Relaxed structures from a DFT study of the gas-phase reaction HfCl4 + Si(OOH)(OSiH3)3 → Hf(OOSi(OSiH3)3)Cl3 + HCl; second reactant: a molecular model of a hydroperoxide, surface modeled: silica

They can include metastable forms and fragments. Learned potentials proposed many of the starting structures.

A free molecule (3 Cl, 9 H, 1 Hf, 5 O and 4 Si atoms, singlet), relaxed in ωB97X-D3(BJ):
22
pbc="F F F"
Hf 0.712 -0.782 2.263
Cl 2.139 -1.046 4.09
Cl 1.111 -2.796 1.068
Cl -1.421 -0.86 3.258
O 1.155 1.148 1.772
O 1.791 0.361 0.697
Si 0.609 0.469 -0.507
O -0.599 -0.295 0.314
Si -2.166 -0.784 -0.049
H -2.308 -2.195 0.352
H -3.112 0.106 0.652
H -2.299 -0.624 -1.518
O 1.102 -0.357 -1.771
Si 1.104 -1.877 -2.44
H 2.33 -2.592 -2.031
H 1.074 -1.692 -3.909
H -0.112 -2.596 -1.994
O 0.243 1.976 -0.87
Si -0.228 3.321 -0.009
H 0.954 3.966 0.6
H -0.865 4.231 -0.989
H -1.213 2.916 1.022

The reactants' complex (4 Cl, 10 H, 1 Hf, 5 O and 4 Si atoms, singlet), relaxed in ωB97X-D3(BJ):
24
pbc="F F F"
Hf 0.38 -0.986 2.244
Cl 1.921 -1.293 3.959
Cl -0.062 1.371 2.732
Cl -1.684 -1.804 2.995
Cl 1.02 -2.829 0.862
O 2.419 1.285 0.982
H 1.851 1.677 1.685
O 1.667 0.117 0.658
Si 0.508 0.35 -0.562
O 0.213 1.883 -0.828
Si -0.496 3.268 -0.251
H -1.805 2.921 0.348
H 0.399 3.899 0.742
H -0.682 4.159 -1.418
O -0.714 -0.407 0.253
Si -2.222 -0.98 -0.253
H -3.251 -0.32 0.571
H -2.327 -0.554 -1.67
H -2.233 -2.448 -0.134
O 0.906 -0.417 -1.892
Si 1.03 -1.918 -2.594
H 1.033 -1.689 -4.057
H -0.156 -2.718 -2.208
H 2.285 -2.567 -2.164
